Relaxed crystal structures

Na2FeRuO4 (P2/m), relaxed in r2SCAN+U:
{"group": "P2/m", "cell": {"a": 5.311, "b": 3.005, "c": 5.622, "beta": 108.38}, "sites": [["Ru", "1a", 0, 0, 0], ["Fe", "1e", 0.5, 0.5, 0], ["Na", "1f", 0, 0.5, 0.5], ["Na", "1g", 0.5, 0, 0.5], ["O", "2m", 0.2697, 0, 0.7936], ["O", "2n", 0.7629, 0.5, 0.7915]]}

Ca2FeO4 (P21/c), relaxed in r2SCAN+U:
{"group": "P2_1/c", "cell": {"a": 6.372, "b": 5.443, "c": 5.302, "beta": 114.44}, "sites": [["Fe", "2a", 0, 0, 0], ["Ca", "4e", 0.2878, 0.9834, 0.6496], ["O", "4e", 0.3272, 0.9514, 0.1578], ["O", "4e", 0.0332, 0.2303, 0.2707]]}

Na2MgFeO4 (P2/c), relaxed in r2SCAN+U:
{"group": "P2/c", "cell": {"a": 5.651, "b": 5.87, "c": 5.348, "beta": 110.25}, "sites": [["Fe", "2e", 0, 0.1258, 0.25], ["Mg", "2e", 0, 0.6269, 0.25], ["Na", "2f", 0.5, 0.372, 0.25], ["Na", "2f", 0.5, 0.8762, 0.25], ["O", "4g", 0.8003, 0.1074, 0.5292], ["O", "4g", 0.7992, 0.6422, 0.5356]]}
